Relaxed surfaces of PrPtIn (P-62m)

Miller indices refer to the conventional cell with roughly a = 7.7 Å, c = 4.1 Å. A slab's termination, or an adsorbate's site, needn't be the most stable one. Unless it was free, the lattice is the bulk crystal's, which may come from another functional.

A (11-21) slab (12 In, 12 Pr and 12 Pt atoms), relaxed in r2SCAN with the first 18 atoms held:
36
Lattice="8.7377 0 0 -1.5108 8.6061 0 0 0 25.3786" pbc="T T F"
Pt 6.274 0.535 10.585
Pt -0.558 6.272 10.585
Pr 6.617 3.606 10.836
Pr 2.407 7.141 10.836
In 3.712 1.819 11.287
In 1.15 3.971 11.287
Pr 0.502 0.598 11.487
Pt 3.811 4.538 11.988
In 5.618 6.69 11.988
Pt 8.18 2.804 13.391
Pt 1.347 8.541 13.391
Pr 5.824 0.804 13.641
Pr -0.215 5.875 13.641
In 5.618 4.088 14.092
In 3.055 6.24 14.092
Pr 2.407 2.867 14.293
In 0.296 0.353 14.793
Pt 5.716 6.807 14.793
Pt 6.359 3.857 8.048
Pt 2.7 6.93 8.048
Pr 4.702 1.341 8.148
Pr 0.507 4.863 8.148
In 8.09 1.65 8.333
In 0.226 8.253 8.333
Pr 5.795 6.901 8.758
In 3.713 4.421 8.992
Pt 1.914 2.279 9.193
Pt 4.774 2.25 16.212
Pt 1.39 5.091 16.212
Pr 7.752 3.083 16.437
Pr 1.696 8.169 16.437
Pr 4.295 5.115 16.982
In 7.531 6.457 17.044
In 5.057 8.534 17.044
Pt 0.526 0.626 17.402
In 2.234 2.661 17.638

A (10-11) slab (18 In, 18 Pr and 18 Pt atoms), relaxed in r2SCAN with the first 20 atoms held:
54
Lattice="8.7377 0 0 1.9054 13.8606 0 0 0 26.0111" pbc="T T F"
In 2.004 3.142 11.264
In 7.325 10.072 11.264
Pr 5.214 4.34 11.574
Pr 1.798 11.27 11.574
In 7.325 6.841 12.135
In 3.909 13.771 12.135
Pt 8.18 4.032 12.425
Pt 4.763 10.962 12.425
Pt 3.811 1.878 13.006
Pr 1.798 5.962 13.006
Pt 9.132 8.809 13.006
Pr 7.119 12.892 13.006
Pt 4.763 6.655 13.586
Pt 10.085 13.585 13.586
In 6.472 2.113 13.876
In 3.056 9.044 13.876
Pr 1.004 2.264 14.437
Pr 6.326 9.195 14.437
In 3.909 4.081 14.747
In 9.231 11.011 14.747
In 5.26 9.076 7.938
Pr 3.372 3.323 8.293
Pr 8.743 10.307 8.257
In 5.389 6.032 8.606
In 2.101 12.91 8.666
Pt 2.864 10.153 9.01
Pt 6.109 3.327 9.102
Pt 7.231 7.911 9.507
Pt 1.953 0.915 9.573
Pr 8.577 5.121 9.606
Pr 5.238 12.025 9.573
Pt 2.827 5.604 10.083
Pt 8.221 12.566 10.095
In 1.242 8.038 10.215
In 4.685 1.096 10.255
Pr 7.86 1.37 10.869
Pr 4.383 8.256 11.034
Pr 7.128 5.298 14.98
Pr 3.67 12.238 15.131
In 3.928 0.728 15.79
In 9.199 7.654 15.774
Pt 1.422 4.925 15.9
Pt 6.734 11.833 15.932
Pr 7.095 0.048 16.404
Pr 3.619 6.944 16.446
Pt 2.281 9.709 16.435
Pt 5.689 2.82 16.502
Pt 1.288 0.959 16.91
Pt 6.532 7.663 16.993
In 4.836 9.973 17.333
In 8.282 3.152 17.409
Pr 8.167 9.982 17.711
Pr 2.93 3.181 17.762
In 5.919 5.107 18.063

A (20-21) slab (24 In, 24 Pr and 24 Pt atoms), relaxed in r2SCAN with the first 34 atoms held:
72
Lattice="11.238 0 0 -5.3122 14.5113 0 0 0 25.9086" pbc="T T F"
Pr 0.781 1.976 11.199
Pt 7.407 6.826 11.23
Pr -1.875 9.231 11.199
Pt 4.751 14.081 11.23
In 3.78 0.355 11.661
Pt 5.926 2.169 11.661
In 8.736 2.169 11.661
Pr 4.361 6.444 11.661
In 1.124 7.611 11.661
Pt 3.27 9.425 11.661
In 6.079 9.425 11.661
Pr 1.705 13.7 11.661
Pt 1.788 4.769 12.092
Pr -1.258 5.343 12.122
Pt -0.868 12.024 12.092
Pr -3.914 12.599 12.122
In 6.743 4.526 12.954
In 4.087 11.781 12.954
Pt 1.788 0.655 13.817
Pr 3.744 3.06 13.786
Pt -0.868 7.91 13.817
Pr 1.088 10.316 13.786
Pr 9.98 0.273 14.248
In 6.743 1.44 14.248
In 0.46 3.254 14.248
Pt 8.889 3.254 14.248
Pr 7.324 7.529 14.248
In 4.087 8.695 14.248
In -2.196 10.51 14.248
Pt 6.233 10.51 14.248
Pt 4.751 5.853 14.679
Pr 1.705 6.428 14.709
Pt 2.095 13.109 14.679
Pr -0.951 13.684 14.709
In -1.881 9.417 7.92
Pr 9.141 0.944 8.775
In -1.896 6.483 8.833
Pr 6.354 8.139 8.75
Pt 4.352 5.853 8.9
Pt 1.785 13.196 8.897
In -4.474 13.732 8.907
In 5.687 1.154 8.968
In 2.996 8.401 8.954
Pr 1.333 5.377 9.147
Pr -1.254 12.627 9.112
Pt 2.886 0.93 9.231
Pt 0.226 8.244 9.174
Pt -3.816 10.95 9.472
Pt -1.311 3.788 9.619
Pr 6.98 4.301 9.586
Pr 4.395 11.553 9.582
In 3.793 3.379 10.201
In 1.169 10.672 10.201
In -1.521 5.569 15.691
In -4.189 12.803 15.725
Pt 4.772 1.903 16.288
Pr 6.704 4.189 16.328
Pr 4.003 11.42 16.321
Pt 2.089 8.995 16.434
Pt 0.716 4.29 16.747
Pt -1.873 11.542 16.669
Pr 1.713 1.388 16.768
Pr -0.942 8.645 16.79
In 7.084 9.919 16.949
In 9.73 2.617 16.958
Pt 7.678 7.106 17.012
In 0.794 11.567 16.994
Pt 4.97 14.321 17.008
Pr 7.248 0.273 17.131
In 3.476 4.325 17.078
Pr 4.68 7.515 17.158
In 1.553 6.553 17.987

A (11-20) slab (9 In, 9 Pr and 9 Pt atoms), relaxed in r2SCAN with the first 9 atoms held:
27
Lattice="4.0803 0 0 0 13.3827 0 0 0 26.1844" pbc="T T F"
In 2.04 6.691 11.643
Pr 0 3.943 11.988
Pr 0 9.44 11.988
Pr 0 0 12.886
Pt 2.04 2.23 13.575
Pt 0 6.691 13.575
Pt 2.04 11.152 13.575
In 2.04 5.018 14.541
In 2.04 8.364 14.541
In 2.04 0 7.841
Pr 0 2.74 8.268
Pr 0 10.643 8.268
Pr 0 6.691 9.081
Pt 2.04 4.438 9.648
Pt 2.04 8.945 9.648
Pt 0 0 9.829
In 2.04 1.692 10.699
In 2.04 11.69 10.699
In 2.04 0 15.479
Pr 0 2.742 15.836
Pr 0 10.64 15.836
Pr 0 6.691 16.808
Pt 2.04 4.345 17.232
Pt 2.04 9.038 17.232
Pt 0 0 17.425
In 2.04 1.66 18.36
In 2.04 11.723 18.36
